Relaxed structures from a DFT study of one NH3 molecule in amorphous SiOCN with 11% H (modelled as Si40O40N18C10H14)

They can include metastable forms, forms that only their symmetry keeps from distorting, and reference structures, such as a clean host or a free molecule. Many lattices were held, and may come from another functional. Learned potentials proposed many of the starting structures, and made any amorphous part.

A cell of the film with one added NH3 (10 C, 17 H, 19 N, 40 O and 40 Si atoms), relaxed in r2SCAN+rVV10:
126
Lattice="11.2097 -0.1051 0.1623 -0.1026 11.5566 -0.0833 0.1609 -0.0828 11.475" pbc="T T T"
Si 4.414 4.354 0.144
H 6.267 1.822 0.178
Si 5.147 7.058 0.165
O -0.004 1.255 0.339
C 6.152 0.741 0.358
O 10.274 9.035 0.435
Si 0.542 9.813 0.441
Si 3.453 9.27 0.486
Si 8.218 7.196 0.594
C 6.684 6.154 0.729
N 1.848 8.726 0.666
Si 7.918 0.321 0.946
Si 4.347 0.577 0.947
H 0.308 3.714 1.041
O 4.527 8.208 1.106
O 8.809 1.667 1.307
O 3.866 10.62 1.322
H 1.764 8.35 1.621
Si 10.397 1.668 1.781
N 0.042 3.236 1.898
N 4.835 4.247 1.888
O 0.479 10.417 1.979
O 8.852 7.187 2.054
O 4.059 1.689 2.164
O 7.769 10.927 2.195
Si 6.138 5.347 2.281
N 7.606 4.632 2.839
Si 4.483 3.018 3.096
Si 8.743 5.937 3.073
N 10.483 0.726 3.202
O 10.148 5.224 3.179
H 3.964 9.024 3.324
O 5.779 6.473 3.441
Si 11.179 4.029 3.477
Si 10.867 10.691 3.477
O 6.861 8.903 3.566
Si 7.892 10.157 3.613
N 3.102 8.604 3.673
O 5.936 2.782 3.832
O 8.392 2.065 3.941
O 1.135 5.059 3.942
H 0.783 7.972 3.935
N 9.535 9.614 3.875
Si 7.435 3.37 4
H 3.369 7.702 4.071
Si 6.676 7.499 4.364
H 2.773 9.196 4.435
Si 9.851 1.622 4.49
H 2.363 2.999 4.522
O 10.754 2.964 4.638
C 8.416 6.855 4.576
C 3.4 3.3 4.728
O 0.563 10.91 4.726
C 0.251 7.709 4.86
Si 9.666 8.212 4.935
O 7.411 11.03 4.926
H 3.806 2.442 5.298
Si 0.585 5.917 5.27
N 7.873 4.047 5.504
H 0.709 8.337 5.641
O 5.877 7.799 5.739
Si 8.69 5.545 5.784
N 9.791 0.619 5.87
O 4.084 5.982 5.995
Si 3.169 4.63 6.178
N 10.349 5.24 6.191
Si 8.198 0.193 6.304
O 1.726 5.428 6.32
Si 11.283 -0.117 6.374
O 9.145 8.661 6.429
O 7.398 1.575 6.644
O 0.82 1.282 6.834
Si 4.836 7.179 6.813
Si 7.765 3.138 6.951
O 7.926 6.122 7.06
O 0.051 10.421 7.311
O 4.107 8.431 7.548
O 8.247 10.813 7.537
O 3.33 3.847 7.639
H 3.223 11.316 7.585
Si 10.498 4.475 7.723
H 1.573 7.618 7.834
Si 8.616 9.244 7.837
N 9.187 3.377 7.906
N 6.558 3.874 7.931
O 0.554 3.643 7.97
O 5.489 6.341 8.014
Si 6.876 5.552 8.132
Si 0.608 2.046 8.275
O 7.177 8.723 8.437
N 3.149 10.861 8.487
C 1.633 8.303 8.686
Si 0.288 9.561 8.736
O 10.553 5.708 8.815
Si 3.269 9.177 8.756
O 4.764 2.109 9.002
Si 3.312 2.911 9.007
N 2.069 1.711 9.071
C 9.794 8.694 9.19
Si 6.157 2.878 9.267
O 7.505 1.924 9.431
N 10.416 1.53 9.458
Si 9.014 2.606 9.468
C 7.75 6.178 9.567
Si 9.539 6.721 9.564
H 1.489 7.696 9.594
Si 2.491 0.208 9.843
Si 7.038 7.857 9.796
O 5.51 7.7 10.21
C 0.767 10.749 10.205
O 3.715 9.371 10.342
N 5.998 3.9 10.641
Si 10.682 0.332 10.698
H 6.278 0.232 10.816
C 3.094 3.601 10.755
N 8.808 3.77 10.758
H 2.394 4.447 10.763
Si 9.268 9.417 10.849
Si 7.419 4.875 10.862
H 9.661 4.248 11.049
O 3.446 0.652 11.137
N 9.06 11.113 11.074
H 2.6 2.763 11.247
O 9.684 6.503 11.205
N 7.861 8.523 11.223
O 4.185 5.85 11.451

A cell of the film with one added NH3 (10 C, 17 H, 19 N, 40 O and 40 Si atoms), relaxed in r2SCAN+rVV10:
126
Lattice="11.2097 -0.1051 0.1623 -0.1026 11.5566 -0.0833 0.1609 -0.0828 11.475" pbc="T T T"
O 4.067 5.877 0.033
Si 4.487 4.304 0.171
Si 5.176 7.021 0.221
C 6.043 0.491 0.269
O 10.274 9.017 0.461
Si 3.423 9.193 0.53
Si 0.538 9.791 0.456
O 11.041 1.17 0.577
Si 8.268 7.161 0.627
N 1.809 8.641 0.619
C 6.727 6.123 0.767
Si 7.788 0.128 0.874
Si 4.303 0.474 0.984
O 4.493 8.141 1.165
O 8.499 1.539 1.277
H 1.38 3.012 1.297
H 1.612 8.043 1.424
O 3.745 10.549 1.391
Si 10.054 1.654 1.767
H 9.454 3.774 1.848
N 4.906 4.184 1.924
N 10.34 3.299 2.001
O 0.52 10.387 1.994
O 8.936 7.14 2.073
O 4.13 1.614 2.21
O 7.727 10.78 2.15
N 1.596 3.213 2.275
H 2.374 3.877 2.312
Si 6.21 5.308 2.319
H 1.907 2.334 2.697
N 7.702 4.613 2.859
Si 4.598 2.947 3.137
Si 8.835 5.932 3.142
N 10.436 0.701 3.152
Si 0.071 4.048 3.164
O 10.248 5.275 3.414
O 5.823 6.404 3.49
Si 10.861 10.685 3.463
O 6.866 8.858 3.607
Si 7.899 10.107 3.612
O 6.045 2.724 3.848
O 1.204 5.049 3.893
H 0.795 7.958 3.93
N 9.553 9.588 3.876
O 8.492 2.083 3.997
Si 7.522 3.363 4.034
Si 6.692 7.461 4.409
Si 9.967 1.634 4.497
O 10.987 2.889 4.601
C 8.433 6.852 4.617
H 2.496 2.862 4.672
O 0.572 10.936 4.702
C 3.52 3.249 4.791
C 0.285 7.681 4.864
O 7.454 11.036 4.899
Si 9.699 8.197 4.955
Si 0.596 5.855 5.208
H 4.016 2.463 5.392
N 7.891 4.051 5.539
H 0.766 8.289 5.646
Si 8.732 5.537 5.814
O 5.884 7.775 5.775
N 9.841 0.628 5.883
O 4.094 5.969 6.059
Si 0.109 -0.025 6.219
Si 3.191 4.613 6.2
N 10.381 5.209 6.208
Si 8.242 0.188 6.286
O 1.73 5.36 6.288
O 9.18 8.648 6.448
O 7.429 1.561 6.646
O 0.874 1.248 6.864
Si 4.854 7.163 6.861
Si 7.795 3.12 6.969
O 7.963 6.108 7.095
O 0.08 10.399 7.314
O 8.263 10.792 7.515
O 4.142 8.417 7.611
O 3.347 3.827 7.666
Si 10.534 4.455 7.734
H 3.284 11.308 7.654
Si 8.629 9.228 7.849
N 9.213 3.361 7.926
H 1.593 7.628 7.851
O 0.579 3.614 7.993
N 6.582 3.85 7.95
O 5.525 6.328 8.057
Si 6.907 5.527 8.154
Si 0.63 2.02 8.296
O 7.198 8.708 8.478
N 3.168 10.847 8.549
C 1.65 8.299 8.716
Si 0.299 9.551 8.748
O 10.586 5.681 8.835
Si 3.289 9.16 8.805
O 4.791 2.081 9.026
Si 3.342 2.89 9.023
N 2.086 1.701 9.111
C 9.816 8.662 9.195
Si 6.19 2.847 9.282
O 7.534 1.892 9.448
N 10.431 1.496 9.465
Si 9.042 2.582 9.479
C 7.777 6.148 9.594
Si 9.568 6.691 9.575
H 1.492 7.679 9.611
Si 7.057 7.82 9.827
Si 2.475 0.192 9.879
C 0.757 10.75 10.243
O 5.534 7.673 10.271
O 3.735 9.343 10.397
Si 10.655 0.316 10.727
N 6.054 3.856 10.668
H 6.081 -0.116 10.78
C 3.162 3.552 10.789
N 8.85 3.739 10.778
H 2.411 4.35 10.848
Si 9.284 9.368 10.844
Si 7.467 4.845 10.886
N 9.031 11.051 11.037
H 9.721 4.187 11.071
O 3.375 0.623 11.217
H 2.736 2.652 11.226
O 9.721 6.48 11.216
N 7.887 8.479 11.25
H 6.355 1.458 11.451

A cell of the film with one added NH3 (10 C, 17 H, 19 N, 40 O and 40 Si atoms), relaxed in r2SCAN+rVV10:
126
Lattice="11.2097 -0.1051 0.1623 -0.1026 11.5566 -0.0833 0.1609 -0.0828 11.475" pbc="T T T"
C 6.16 0.594 0.197
Si 4.411 4.38 0.162
Si 5.139 7.088 0.179
O 10.281 9.045 0.427
Si 0.53 9.849 0.435
O 11.137 1.168 0.53
Si 3.444 9.297 0.492
Si 8.222 7.215 0.601
N 1.832 8.749 0.623
C 6.677 6.188 0.746
Si 7.879 0.27 0.884
Si 4.413 0.568 0.874
H 0.055 3.786 1.02
O 4.479 8.214 1.133
O 8.689 1.66 1.259
O 3.823 10.657 1.323
H 1.665 8.157 1.439
Si 10.254 1.689 1.767
N 4.807 4.312 1.905
O 4.362 1.724 2.045
N 11.047 3.18 2.04
O 0.457 10.429 1.985
H 1.832 1.318 2.081
O 8.873 7.205 2.056
O 7.731 10.919 2.162
Si 6.12 5.387 2.3
N 7.601 4.673 2.84
N 2.063 1.478 3.06
Si 4.483 3.045 3.093
Si 8.729 5.973 3.09
N 10.363 0.723 3.178
O 10.136 5.275 3.276
H 2.622 0.677 3.351
Si 11.135 4.029 3.486
O 5.765 6.496 3.471
Si 10.804 10.704 3.463
H 1.189 1.408 3.567
O 6.831 8.922 3.554
Si 7.854 10.176 3.595
H 0.718 7.946 3.823
O 8.359 2.109 3.93
O 5.928 2.849 3.858
O 1.133 5.024 3.927
N 9.495 9.625 3.861
Si 7.419 3.423 4.008
Si 6.655 7.535 4.377
Si 9.795 1.632 4.49
O 10.747 2.94 4.64
H 2.435 3.071 4.625
C 8.392 6.892 4.588
O 0.502 10.944 4.711
C 3.467 3.383 4.796
C 0.251 7.718 4.793
Si 9.655 8.231 4.925
O 7.385 11.063 4.907
Si 0.592 5.924 5.237
H 3.904 2.543 5.368
N 7.875 4.083 5.513
H 0.765 8.368 5.518
Si 8.693 5.58 5.788
O 5.888 7.866 5.761
N 9.754 0.641 5.877
O 4.085 6.071 6.044
Si 3.2 4.703 6.205
N 10.356 5.27 6.182
Si 8.161 0.212 6.302
O 1.735 5.472 6.298
Si 11.247 -0.092 6.375
O 9.172 8.689 6.428
O 7.374 1.605 6.643
O 0.799 1.302 6.827
Si 4.857 7.25 6.843
Si 7.756 3.167 6.954
O 7.953 6.152 7.083
O 0.033 10.451 7.313
O 8.215 10.822 7.526
O 4.147 8.505 7.582
H 3.273 11.369 7.592
O 3.325 3.935 7.685
Si 10.498 4.503 7.713
H 1.602 7.68 7.809
Si 8.618 9.26 7.833
N 9.185 3.406 7.902
O 0.554 3.67 7.949
N 6.553 3.913 7.934
O 5.515 6.403 8.037
Si 6.886 5.586 8.142
Si 0.604 2.077 8.264
O 7.186 8.735 8.445
N 3.146 10.91 8.486
C 1.65 8.347 8.676
Si 0.291 9.589 8.732
O 10.552 5.724 8.818
Si 3.279 9.232 8.767
O 4.753 2.155 9.002
Si 3.303 2.966 9.023
N 2.063 1.757 9.067
C 9.803 8.705 9.182
Si 6.15 2.915 9.269
O 7.504 1.961 9.418
N 10.414 1.562 9.456
Si 9.013 2.639 9.464
C 7.749 6.199 9.587
Si 9.54 6.737 9.568
H 1.503 7.72 9.569
Si 2.489 0.255 9.834
Si 7.039 7.877 9.809
O 5.513 7.758 10.241
C 0.769 10.789 10.207
O 3.723 9.426 10.354
H 6.294 -0.001 10.697
Si 10.675 0.357 10.69
N 5.999 3.911 10.663
C 3.086 3.627 10.781
N 8.812 3.799 10.759
H 2.384 4.47 10.8
Si 9.279 9.42 10.833
Si 7.413 4.895 10.881
H 9.662 4.302 11.013
N 9.068 11.109 11.042
O 3.442 0.69 11.13
O 9.69 6.521 11.21
N 7.872 8.542 11.228
H 2.597 2.784 11.27
H 6.441 1.574 11.414
O 4.189 5.875 11.424

A cell of the film with one added NH3 (10 C, 17 H, 19 N, 40 O and 40 Si atoms), relaxed in r2SCAN+rVV10:
126
Lattice="11.5978 0.2171 0.1081 0.2184 11.4868 0.0479 0.108 0.0469 11.7764" pbc="T T T"
O 9.174 3.046 0.126
Si 4.701 10.03 0.145
Si 2.884 4.243 0.17
Si 7.201 6.709 0.244
N 6.41 10.627 0.163
O 1.512 5.115 0.384
Si 4.394 6.949 0.36
O 4.779 1.919 0.667
N 8.323 5.521 0.769
O 11.502 2.347 0.938
Si 6.094 2.775 1.06
O 5.857 6.894 1.161
O 3.059 7.153 1.205
O 7.148 1.553 1.371
Si 0.538 5.566 1.625
O 4.056 9.754 1.618
Si 7.116 11.43 1.59
O 3.22 3.745 1.683
O 11.722 7.366 1.774
N 10.848 4.673 2.027
O 8.615 10.885 2.066
Si 9.177 5.098 2.184
O 5.811 3.822 2.297
Si 11.376 3.063 2.435
O 8.397 3.788 2.784
Si 2.785 6.869 2.767
O 10.838 9.453 2.86
O 6.13 11.238 2.88
Si 0.372 8.091 3.011
O 1.243 2.788 3.054
Si 2.431 3.92 3.08
C 1.608 5.511 3.1
O 8.168 8.596 3.056
Si 9.254 9.828 3.121
N 2.108 8.428 3.219
Si 3.523 9.515 3.164
O 4.624 1.945 3.328
O 9.248 6.311 3.252
O 4.253 6.426 3.283
H 2.478 0.379 3.435
H 5.87 9.202 3.515
O 10.37 2.438 3.562
Si 5.083 3.445 3.714
Si 4.848 0.459 3.868
Si 8.234 7.283 4.034
C 3.384 11.159 3.965
Si 8.896 2.97 4.109
C 5.033 8.841 4.12
N 3.595 4.058 4.332
N 6.845 6.354 4.437
Si 5.247 7.059 4.405
H 7.996 0.649 4.469
O 11.646 7.43 4.514
Si 0.786 5.758 4.701
O 9.371 10.327 4.687
C 8.134 1.566 5.037
N 6.152 3.579 5.046
H 3.073 11.034 5.009
H 5.105 9.372 5.08
O 5.525 0.736 5.334
N 8.755 4.25 5.305
O 11.398 4.782 5.339
O 8.843 7.912 5.391
Si 7.175 4.943 5.515
Si 3.509 5.093 5.736
H 8.928 1.331 5.763
Si 6.491 1.996 5.797
O 1.987 5.697 5.828
N 4.537 6.482 5.862
Si 9.387 9.329 5.981
Si 10.075 4.616 6.28
H 11.8 8.707 6.407
O 9.769 6.061 6.876
O 6.498 8.119 6.922
O 4.001 4.182 7.003
C 10.883 8.838 6.982
O 8.324 9.92 7.088
Si 5.541 6.82 7.201
H 0.932 2.604 7.322
N 6.109 2.335 7.442
O 10.171 3.454 7.448
C 6.711 5.359 7.353
H 1.956 1.358 7.58
H 2.491 2.892 7.694
Si 5.489 3.957 7.699
Si 10.32 7.255 7.838
H 11.063 9.578 7.775
N 1.699 2.285 7.918
Si 7.543 8.804 7.991
O 4.735 7.301 8.553
N 11.459 6.353 8.797
C 8.752 7.624 8.778
Si 6.65 1.645 8.943
Si 9.514 3.194 8.949
Si 7.816 5.962 8.909
H 0.785 6.522 8.873
O 8.083 2.434 9.073
H 11.623 2.263 9.349
O 5.123 4.136 9.254
O 7.361 11.63 9.262
N 6.594 9.246 9.372
C 9.041 4.823 9.726
Si 5.596 7.916 9.83
H 9.767 10.611 9.764
O 5.342 1.702 9.907
N 10.728 2.309 9.854
H 2.484 2.933 10.047
Si 10.613 5.744 10.18
C 6.599 6.366 10.316
Si 7.375 10.444 10.39
Si 9.211 8.235 10.542
Si 5.601 4.856 10.609
C 9.239 10.082 10.561
N 2.974 2.855 10.943
Si 4.181 1.58 11.046
O 11.334 4.572 11.046
O 10.361 7.148 11.025
H 2.929 11.205 11.063
N 4.675 8.456 11.161
N 3.926 11.387 11.166
Si 10.838 3.032 11.41
Si 8.307 4.282 11.38
N 4.222 5.41 11.447
N 6.668 3.769 11.469
H 9.611 10.442 11.528
O 8.101 8.142 11.772

A cell of the film with one added NH3 (10 C, 17 H, 19 N, 40 O and 40 Si atoms), relaxed in r2SCAN+rVV10:
126
Lattice="11.5978 0.2171 0.1081 0.2184 11.4868 0.0479 0.108 0.0469 11.7764" pbc="T T T"
O 9.176 3.047 0.114
Si 4.703 10.033 0.14
N 6.408 10.629 0.149
Si 2.885 4.254 0.159
Si 7.197 6.708 0.236
O 1.51 5.121 0.368
Si 4.395 6.952 0.353
O 4.781 1.908 0.666
N 8.312 5.517 0.762
O 11.506 2.349 0.925
Si 6.094 2.773 1.054
O 5.853 6.902 1.154
O 3.053 7.156 1.189
O 7.151 1.552 1.361
Si 0.535 5.563 1.613
O 4.053 9.749 1.608
Si 7.115 11.429 1.58
O 3.202 3.725 1.662
O 11.734 7.371 1.75
N 10.843 4.672 2.009
O 8.613 10.878 2.054
Si 9.171 5.096 2.175
O 5.803 3.823 2.285
Si 11.373 3.064 2.426
O 8.392 3.788 2.78
Si 2.783 6.869 2.755
O 10.834 9.449 2.837
O 6.126 11.234 2.865
O 1.238 2.787 3.045
Si 0.371 8.091 2.999
Si 2.428 3.917 3.07
C 1.606 5.51 3.084
O 8.164 8.591 3.051
Si 9.25 9.822 3.11
O 9.247 6.311 3.239
N 2.106 8.429 3.204
Si 3.523 9.514 3.158
O 4.626 1.943 3.32
O 4.252 6.429 3.265
H 2.482 0.379 3.422
O 10.365 2.438 3.548
H 5.868 9.197 3.509
Si 5.083 3.443 3.708
Si 4.85 0.456 3.859
Si 8.232 7.277 4.029
C 3.385 11.159 3.955
Si 8.897 2.975 4.107
C 5.03 8.838 4.114
N 3.595 4.059 4.316
N 6.842 6.349 4.429
Si 5.242 7.053 4.398
H 8.014 0.647 4.473
O 11.642 7.429 4.494
Si 0.782 5.756 4.687
O 9.37 10.316 4.675
C 8.143 1.568 5.038
N 6.156 3.574 5.034
H 3.071 11.041 5
H 5.101 9.368 5.074
O 5.536 0.729 5.32
N 8.757 4.257 5.303
O 11.391 4.78 5.31
O 8.848 7.897 5.387
Si 7.174 4.94 5.51
Si 3.499 5.083 5.734
H 8.937 1.343 5.767
Si 6.494 1.992 5.788
O 1.983 5.698 5.807
N 4.531 6.474 5.851
Si 9.388 9.32 5.973
Si 10.087 4.609 6.276
H 11.801 8.704 6.411
O 9.807 6.045 6.901
O 6.489 8.115 6.91
O 3.995 4.17 6.992
C 10.879 8.841 6.978
O 8.316 9.915 7.071
Si 5.532 6.815 7.191
C 6.704 5.355 7.346
N 6.107 2.331 7.431
O 10.168 3.442 7.44
Si 5.475 3.95 7.687
H 11.062 9.584 7.767
Si 10.332 7.26 7.85
Si 7.535 8.801 7.977
O 4.732 7.299 8.546
N 11.488 6.425 8.833
C 8.74 7.625 8.766
Si 6.65 1.64 8.927
Si 9.502 3.197 8.933
Si 7.814 5.961 8.896
O 8.076 2.434 9.066
H 0.62 6.838 9.11
O 5.117 4.13 9.248
O 7.368 11.628 9.249
H 11.568 2.167 9.322
N 6.586 9.248 9.36
C 9.041 4.822 9.714
H 9.764 10.601 9.75
Si 5.599 7.913 9.818
O 5.344 1.69 9.895
N 10.707 2.296 9.851
H 2.743 3.1 9.938
Si 10.614 5.751 10.163
H 2.389 8.615 10.24
H 0.878 9.268 10.245
C 6.598 6.363 10.308
N 1.396 8.39 10.302
Si 7.374 10.441 10.376
Si 9.197 8.226 10.534
Si 5.601 4.854 10.599
C 9.239 10.075 10.552
N 3.004 2.878 10.901
Si 4.193 1.579 11.039
O 11.333 4.57 11.026
O 10.327 7.131 11.043
N 4.669 8.459 11.147
H 2.914 11.223 11.125
H 1.234 8.025 11.241
N 3.918 11.392 11.168
Si 10.84 3.039 11.402
Si 8.305 4.283 11.368
N 4.224 5.415 11.44
N 6.666 3.765 11.458
H 9.607 10.44 11.519
O 8.084 8.148 11.764

A cell of the film with one added NH3 (10 C, 17 H, 19 N, 40 O and 40 Si atoms), relaxed in r2SCAN+rVV10:
126
Lattice="11.5978 0.2171 0.1081 0.2184 11.4868 0.0479 0.108 0.0469 11.7764" pbc="T T T"
O 9.176 3.055 0.12
Si 4.685 10.046 0.136
Si 2.887 4.256 0.169
Si 7.195 6.715 0.24
N 6.408 10.628 0.157
O 1.508 5.122 0.377
Si 4.391 6.964 0.359
H 0.665 11.244 0.561
O 4.775 1.914 0.676
N 8.317 5.528 0.765
O 11.498 2.348 0.936
Si 6.087 2.775 1.061
O 5.853 6.904 1.16
O 3.051 7.16 1.201
O 7.148 1.557 1.367
Si 0.534 5.573 1.619
O 4.053 9.751 1.614
Si 7.11 11.432 1.582
O 3.202 3.734 1.676
O 11.72 7.376 1.766
N 10.842 4.679 2.012
O 8.613 10.886 2.058
Si 9.169 5.103 2.181
O 5.801 3.824 2.296
Si 11.367 3.074 2.435
O 8.39 3.792 2.778
Si 2.78 6.875 2.763
O 10.837 9.462 2.849
O 6.127 11.241 2.874
Si 0.368 8.096 3.01
O 1.232 2.793 3.051
Si 2.423 3.923 3.078
C 1.601 5.516 3.094
O 8.167 8.595 3.05
Si 9.249 9.83 3.114
N 2.102 8.433 3.215
Si 3.522 9.518 3.159
O 4.616 1.946 3.33
O 9.244 6.313 3.251
O 4.247 6.43 3.276
H 2.48 0.382 3.426
H 5.865 9.199 3.511
O 10.359 2.441 3.552
Si 5.075 3.446 3.715
Si 4.845 0.459 3.864
Si 8.227 7.283 4.032
C 3.38 11.16 3.96
Si 8.886 2.973 4.104
C 5.029 8.841 4.118
N 3.587 4.062 4.327
N 6.839 6.353 4.435
Si 5.239 7.058 4.404
H 7.989 0.649 4.466
O 11.637 7.434 4.507
Si 0.778 5.761 4.696
O 9.369 10.327 4.68
C 8.128 1.566 5.033
N 6.146 3.578 5.043
H 3.066 11.043 5.004
H 5.102 9.373 5.077
O 5.526 0.732 5.329
N 8.748 4.249 5.302
O 11.386 4.787 5.325
O 8.835 7.913 5.388
Si 7.168 4.941 5.515
Si 3.496 5.087 5.742
H 8.926 1.334 5.756
Si 6.485 1.995 5.795
O 1.978 5.705 5.821
N 4.529 6.478 5.858
Si 9.381 9.331 5.975
Si 10.072 4.611 6.277
H 11.795 8.709 6.403
O 9.761 6.057 6.87
O 6.491 8.116 6.917
O 3.987 4.178 7.004
C 10.876 8.838 6.976
O 8.317 9.92 7.082
Si 5.531 6.818 7.198
N 6.103 2.335 7.44
O 10.156 3.453 7.449
C 6.701 5.356 7.352
Si 5.469 3.953 7.696
Si 10.311 7.254 7.828
H 11.057 9.576 7.771
Si 7.534 8.803 7.984
O 4.727 7.299 8.55
N 11.451 6.356 8.787
H 0.785 6.514 8.846
C 8.745 7.623 8.771
Si 6.639 1.644 8.939
Si 9.494 3.2 8.942
Si 7.806 5.962 8.904
O 8.07 2.437 9.078
H 11.565 2.165 9.332
O 5.113 4.139 9.256
O 7.356 11.63 9.252
N 6.587 9.245 9.365
C 9.036 4.826 9.726
H 9.748 10.613 9.746
Si 5.586 7.919 9.825
O 5.342 1.704 9.912
N 10.703 2.295 9.859
H 2.726 3.09 9.957
Si 10.61 5.748 10.17
C 6.594 6.369 10.313
Si 7.362 10.445 10.383
Si 9.203 8.234 10.532
C 9.229 10.083 10.55
Si 5.596 4.86 10.609
N 3 2.88 10.918
H 11.879 11.161 10.937
O 11.341 4.57 11.025
O 10.359 7.152 11.018
Si 4.182 1.566 11.052
N 4.669 8.463 11.157
H 2.887 11.206 11.156
N 3.909 11.395 11.173
Si 10.838 3.043 11.408
Si 8.299 4.288 11.379
N 4.221 5.422 11.45
N 6.662 3.773 11.47
H 9.596 10.445 11.518
N 1.006 10.734 11.514
O 8.1 8.146 11.766
H 0.889 9.752 11.771

A cell of the film with one added NH3 (10 C, 17 H, 19 N, 40 O and 40 Si atoms), relaxed in r2SCAN+rVV10:
126
Lattice="11.5978 0.2171 0.1081 0.2184 11.4868 0.0479 0.108 0.0469 11.7764" pbc="T T T"
O 9.173 3.047 0.116
Si 2.892 4.242 0.189
Si 7.201 6.715 0.247
Si 4.707 10.034 0.156
N 6.401 10.638 0.167
O 1.515 5.099 0.374
Si 4.396 6.954 0.378
H 0.225 9.407 0.525
O 4.782 1.889 0.689
N 8.321 5.524 0.764
H 1.824 9.013 0.755
O 11.5 2.346 0.933
Si 6.085 2.778 1.076
O 5.86 6.912 1.167
O 3.058 7.167 1.222
N 1.001 9.441 1.187
O 7.148 1.564 1.381
H 1.207 10.422 1.387
Si 0.542 5.56 1.62
O 4.059 9.765 1.631
Si 7.092 11.445 1.599
O 3.195 3.7 1.689
O 11.722 7.343 1.702
N 10.844 4.67 2.018
O 8.572 10.88 2.071
Si 9.175 5.106 2.185
O 5.788 3.822 2.308
Si 11.363 3.067 2.439
O 8.388 3.799 2.784
Si 2.812 6.853 2.8
Si 0.441 8.241 2.805
O 10.707 9.427 2.887
O 6.105 11.253 2.883
O 1.224 2.776 3.063
Si 2.411 3.911 3.094
C 1.615 5.508 3.081
O 8.079 8.59 3.075
Si 9.165 9.819 3.149
O 9.239 6.327 3.238
Si 3.589 9.487 3.208
O 4.294 6.397 3.269
N 2.209 8.394 3.307
O 4.601 1.949 3.353
H 2.478 0.337 3.471
H 5.943 9.155 3.501
O 10.352 2.437 3.556
Si 5.062 3.451 3.733
Si 4.84 0.466 3.891
Si 8.222 7.275 4.041
C 3.4 11.132 3.999
Si 8.884 2.98 4.112
C 5.106 8.826 4.12
N 3.572 4.061 4.347
Si 5.261 7.041 4.41
O 11.685 7.526 4.373
H 7.984 0.661 4.485
N 6.85 6.333 4.455
Si 0.769 5.864 4.648
O 9.273 10.348 4.704
C 8.125 1.58 5.046
H 3.091 11.003 5.044
N 6.139 3.583 5.057
H 5.206 9.359 5.076
O 5.53 0.736 5.349
N 8.75 4.253 5.31
O 11.368 4.896 5.31
O 8.835 7.912 5.39
Si 7.17 4.938 5.531
Si 3.471 5.111 5.745
H 8.925 1.348 5.767
Si 6.483 2.006 5.808
O 1.968 5.762 5.794
N 4.527 6.488 5.862
Si 9.36 9.336 5.981
Si 10.078 4.647 6.27
H 11.752 8.668 6.332
O 9.707 6.064 6.902
O 6.484 8.123 6.934
O 3.965 4.205 7.016
C 10.869 8.832 6.953
O 8.311 9.924 7.107
Si 5.524 6.823 7.204
O 10.184 3.484 7.441
C 6.691 5.36 7.365
N 6.089 2.347 7.45
Si 5.45 3.966 7.703
H 11.105 9.573 7.73
Si 10.296 7.265 7.831
Si 7.526 8.809 8.001
O 4.72 7.306 8.561
N 11.437 6.363 8.787
H 0.787 6.489 8.816
C 8.736 7.635 8.787
Si 6.653 1.657 8.937
Si 9.51 3.22 8.928
Si 7.801 5.968 8.908
O 8.09 2.44 9.052
H 11.581 2.201 9.325
O 5.097 4.148 9.266
O 7.359 11.641 9.265
N 6.576 9.255 9.384
C 9.03 4.833 9.728
Si 5.582 7.92 9.836
H 9.758 10.633 9.782
O 5.357 1.718 9.916
N 10.717 2.321 9.85
H 2.783 3.116 9.951
Si 10.602 5.76 10.175
C 6.589 6.373 10.323
Si 7.361 10.455 10.393
Si 9.194 8.244 10.54
Si 5.596 4.862 10.619
C 9.229 10.093 10.572
N 3.015 2.877 10.916
H 2.984 11.175 10.871
O 11.326 4.587 11.039
O 10.356 7.168 11.018
Si 4.204 1.581 11.053
N 4.654 8.463 11.169
N 3.934 11.389 11.162
Si 10.839 3.05 11.409
Si 8.299 4.284 11.381
N 6.658 3.77 11.478
N 4.226 5.414 11.475
H 9.568 10.458 11.55
O 8.096 8.151 11.777
